Relaxed crystal structures

Nd3SbTe2 (Immm), relaxed in r2SCAN+rVV10:
{"group": "Immm", "cell": {"a": 4.487, "b": 6.338, "c": 13.48}, "sites": [["Nd", "2a", 0, 0, 0], ["Nd", "4i", 0, 0, 0.3397], ["Sb", "2d", 0.5, 0, 0.5], ["Te", "4j", 0.5, 0, 0.1684]]}

Nd3SbTe2 (Immm), relaxed in r2SCAN:
{"group": "Immm", "cell": {"a": 4.509, "b": 6.368, "c": 13.554}, "sites": [["Nd", "2a", 0, 0, 0], ["Nd", "4i", 0, 0, 0.3404], ["Sb", "2d", 0.5, 0, 0.5], ["Te", "4j", 0.5, 0, 0.1685]]}
